Relaxed point defects in BeO (P63mc)

Each is one defect in a periodic cell, named by the atoms that it adds and removes. Nearby atoms may have rearranged, and its site needn't be the most stable one. Unless it was free, the lattice is the bulk crystal's, which may come from another functional.

One interstitial Na atom (Be52NaO52, charge +1), loosely relaxed in r2SCAN:
105
Lattice="6.7179 6.9815 0 -2.6872 9.3086 0 4.0308 2.3272 8.7534" pbc="T T T"
O 1.348 2.365 1.599
O 0.002 4.634 1.632
O 2.697 4.654 1.637
O 1.34 6.967 1.639
O 4.02 6.986 1.638
O 6.679 6.969 1.603
O 0.03 9.281 1.604
O 2.673 9.311 1.633
O 5.295 9.349 1.592
O 4.03 11.631 1.623
O 1.417 11.679 1.597
O 5.376 13.873 1.596
O 2.699 13.972 1.635
Be 6.529 8.635 2.076
Be 0.184 10.964 2.082
Be 5.378 15.297 2.085
Be 1.351 3.896 2.177
Be 4.054 3.916 2.181
Be 0.022 6.161 2.179
Be 2.686 6.201 2.181
Be 5.351 6.201 2.177
Be 1.359 8.512 2.176
Be 3.985 8.531 2.181
Be 2.723 10.855 2.18
Be 5.357 10.889 2.179
Be 4.01 13.152 2.178
Na -1.347 10.082 2.866
O 1.347 3.888 3.828
O 4.044 3.888 3.821
O 2.688 6.202 3.821
O 5.361 6.201 3.827
O 1.351 8.518 3.826
O 4.013 8.535 3.821
O 2.699 10.859 3.822
O 5.364 10.867 3.82
O 4.026 13.172 3.82
O 6.72 13.167 3.818
O 6.636 8.577 3.867
O 0.082 10.903 3.862
O 5.374 15.415 3.861
Be 2.7 4.662 4.361
Be 6.632 6.936 4.449
Be 1.345 6.96 4.358
Be 4.015 6.985 4.362
Be 0.081 9.258 4.444
Be 2.688 9.31 4.365
Be 5.326 9.332 4.391
Be 8.06 9.401 4.449
Be 4.029 11.633 4.369
Be 6.708 11.632 4.364
Be 1.389 11.661 4.391
Be 5.374 13.906 4.39
Be 2.691 13.955 4.366
O 2.687 4.654 6.005
O 5.38 4.656 6.011
O 1.34 6.975 5.998
O 4.03 6.981 6.005
O 6.713 6.978 6.035
O 2.681 9.307 6.009
O 5.359 9.31 6.029
O 8.06 9.314 6.035
O 1.355 11.643 6.028
O 4.029 11.632 6.015
O 6.713 11.625 6.007
O 5.377 13.947 6.027
O 6.721 16.288 6.029
Be 4.03 5.43 6.545
Be 2.684 7.747 6.541
Be 8.052 12.408 6.542
Be 2.697 3.112 6.564
Be 5.358 7.761 6.573
Be 8.06 7.757 6.575
Be 1.354 10.09 6.564
Be 4.022 10.083 6.559
Be 6.7 10.087 6.574
Be 2.695 12.416 6.559
Be 5.373 12.399 6.557
Be 4.034 14.726 6.566
Be 6.725 14.726 6.559
O 4.023 5.427 8.189
O 6.727 5.431 8.201
O 2.688 7.738 8.179
O 5.371 7.752 8.208
O 8.065 7.76 8.207
O 4.024 10.074 8.199
O 6.71 10.083 8.209
O 9.398 10.089 8.198
O 2.689 12.412 8.2
O 5.374 12.413 8.197
O 8.042 12.415 8.181
O 6.731 14.746 8.188
O 8.067 17.062 8.198
Be 5.374 4.662 8.702
Be 4.03 6.972 8.73
Be 6.721 6.983 8.739
Be 2.688 9.274 8.691
Be 5.37 9.302 8.741
Be 8.055 9.311 8.741
Be 1.337 11.634 8.707
Be 4.036 11.627 8.707
Be 6.709 11.635 8.733
Be 9.376 11.65 8.685
Be 5.401 13.975 8.692
Be 8.062 13.959 8.722
Be 6.724 16.293 8.735

One interstitial Na atom (Be52NaO52, charge -1), loosely relaxed in r2SCAN:
105
Lattice="6.7179 6.9815 0 -2.6872 9.3086 0 4.0308 2.3272 8.7534" pbc="T T T"
Be 1.456 7.141 0.135
Be 2.517 9.085 0.132
Be 0.597 8.821 0.19
Na -0.171 10.634 0.388
O -0.017 4.65 1.649
O 2.715 4.615 1.648
O 6.722 6.988 1.637
O 5.398 9.304 1.64
O 1.364 11.611 1.636
O 4.046 11.651 1.642
O 2.701 13.955 1.642
O 5.384 13.965 1.649
O 1.308 2.364 1.67
O 4.045 6.959 1.655
O 1.39 6.796 1.78
O -0.029 9.28 1.801
O 2.833 9.34 1.752
Be 1.441 8.446 1.881
Be 1.339 3.894 2.192
Be 4.045 3.864 2.183
Be 2.729 6.145 2.243
Be 0.007 6.18 2.227
Be 5.388 6.207 2.183
Be 4.083 8.52 2.224
Be 6.717 8.537 2.188
Be 2.74 10.846 2.212
Be 5.376 10.852 2.184
Be 4.05 13.187 2.185
Be 5.365 15.499 2.219
Be 0.03 10.842 2.368
O 1.346 3.883 3.835
O 4.038 3.871 3.826
O 5.384 6.216 3.822
O 6.725 8.537 3.834
O 2.69 10.875 3.847
O 5.369 10.858 3.83
O 4.03 13.193 3.829
O 2.724 6.182 3.876
O 1.359 8.512 3.88
O 4.059 8.523 3.856
O 0.006 10.863 3.891
O 6.702 13.177 3.862
O 5.357 15.51 3.862
Be 5.376 4.673 4.35
Be 2.671 9.289 4.348
Be 2.689 4.646 4.385
Be 1.355 6.989 4.361
Be 4.044 6.991 4.386
Be 6.717 6.993 4.38
Be 0.031 9.264 4.37
Be 5.374 9.313 4.384
Be 8.054 9.315 4.383
Be 1.357 11.639 4.387
Be 4.028 11.644 4.377
Be 6.714 11.635 4.377
Be 5.371 13.965 4.377
O 2.676 4.648 6.02
O 5.351 4.71 5.974
O 1.34 6.975 6.029
O 4.023 7.017 6.021
O 6.707 7.012 6.02
O 2.668 9.322 6.002
O 5.366 9.332 6.013
O 8.071 9.297 5.991
O 1.315 11.634 5.986
O 6.718 11.625 6.001
O 4.003 11.671 6.016
O 5.369 13.985 6.016
O 6.715 16.288 6.023
Be 3.981 5.478 6.528
Be 3.996 10.104 6.546
Be 6.737 10.068 6.543
Be 5.378 12.414 6.532
Be 2.617 12.458 6.535
Be 6.734 14.749 6.54
Be 4.013 14.77 6.53
Be 2.672 3.104 6.573
Be 2.67 7.783 6.562
Be 5.363 7.8 6.599
Be 8.063 7.758 6.561
Be 1.337 10.1 6.554
Be 8.037 12.406 6.599
O 2.331 12.629 8.048
O 6.847 9.977 8.114
O 3.926 10.061 8.132
O 5.464 12.46 8.117
O 6.682 5.477 8.169
O 3.897 5.573 8.171
O 8.074 7.725 8.209
O 2.652 7.807 8.208
O 5.37 7.781 8.229
O 9.339 10.092 8.213
O 8.041 12.423 8.215
O 6.762 14.779 8.194
O 8.035 17.105 8.203
Be 5.121 4.829 8.606
Be 6.701 7.011 8.747
Be 2.654 9.343 8.738
Be 8.084 9.271 8.741
Be 10.693 9.358 8.715
Be 9.319 11.651 8.737
Be 8.08 13.941 8.739
Be 5.523 14.022 8.676
Be 6.733 16.315 8.744
Be 3.999 7.089 8.751

One interstitial Na atom (Be52NaO52, atomic moments summing to 0.7 μB), loosely relaxed in r2SCAN:
105
Lattice="6.7179 6.9815 0 -2.6872 9.3086 0 4.0308 2.3272 8.7534" pbc="T T T"
Be 2.709 9.225 0.046
Be 1.415 6.979 0.057
Be 0.654 8.816 0.239
Na -0.194 10.593 0.359
O 2.705 4.626 1.641
O -0.013 4.656 1.645
O 6.732 6.991 1.631
O 5.39 9.307 1.637
O 1.352 11.617 1.633
O 4.04 11.645 1.639
O 2.7 13.961 1.637
O 5.379 13.964 1.648
O 1.314 2.356 1.66
O 1.376 6.862 1.727
O 4.041 6.964 1.653
O 2.784 9.322 1.711
O 0.026 9.249 1.774
Be 1.337 3.893 2.192
Be 4.044 3.877 2.183
Be 0.001 6.187 2.218
Be 2.72 6.159 2.222
Be 5.39 6.21 2.182
Be 1.431 8.465 2.165
Be 4.074 8.521 2.213
Be 6.715 8.536 2.191
Be 2.728 10.852 2.207
Be 5.375 10.856 2.19
Be 4.041 13.187 2.189
Be 5.367 15.495 2.211
Be 0.026 10.869 2.356
O 1.343 3.88 3.833
O 4.033 3.873 3.819
O 5.382 6.218 3.817
O 1.371 8.512 3.849
O 4.05 8.53 3.846
O 6.72 8.538 3.834
O 2.689 10.867 3.841
O 5.368 10.862 3.835
O 4.032 13.192 3.832
O 2.709 6.188 3.856
O 0 10.859 3.882
O 6.712 13.183 3.854
O 5.369 15.511 3.852
Be 5.374 4.673 4.346
Be 2.688 4.645 4.376
Be 1.356 6.97 4.377
Be 4.04 6.99 4.374
Be 6.716 6.99 4.372
Be 0.015 9.278 4.38
Be 2.695 9.305 4.371
Be 5.374 9.314 4.38
Be 8.047 9.316 4.387
Be 1.354 11.642 4.383
Be 4.027 11.646 4.383
Be 6.714 11.634 4.374
Be 5.372 13.962 4.379
O 2.672 4.653 6.016
O 5.351 4.711 5.97
O 1.343 6.977 6.026
O 4.02 7.017 6.012
O 6.709 7.004 6.014
O 2.678 9.326 6.014
O 5.366 9.326 6.018
O 8.056 9.3 6.005
O 1.306 11.631 5.981
O 6.717 11.626 6.007
O 4.003 11.666 6.036
O 5.371 13.973 6.028
O 6.716 16.287 6.018
Be 3.984 5.475 6.518
Be 5.377 12.405 6.544
Be 2.604 12.461 6.526
Be 6.73 14.748 6.543
Be 4.014 14.762 6.529
Be 2.666 3.104 6.568
Be 2.675 7.784 6.563
Be 5.365 7.782 6.571
Be 8.058 7.757 6.56
Be 1.338 10.102 6.554
Be 4.011 10.106 6.56
Be 6.725 10.072 6.551
Be 8.044 12.408 6.574
O 2.299 12.635 8.034
O 6.69 5.459 8.174
O 3.892 5.571 8.168
O 8.066 7.737 8.208
O 2.656 7.808 8.21
O 5.373 7.765 8.221
O 3.999 10.038 8.181
O 6.779 10.018 8.161
O 9.313 10.095 8.21
O 5.485 12.41 8.166
O 8.038 12.417 8.218
O 6.757 14.776 8.194
O 8.047 17.108 8.201
Be 5.117 4.826 8.611
Be 6.715 6.99 8.745
Be 2.659 9.345 8.747
Be 8.06 9.281 8.749
Be 10.679 9.359 8.712
Be 9.343 11.645 8.739
Be 5.51 14.034 8.697
Be 8.08 13.965 8.745
Be 6.734 16.322 8.742
Be 3.987 7.071 8.752
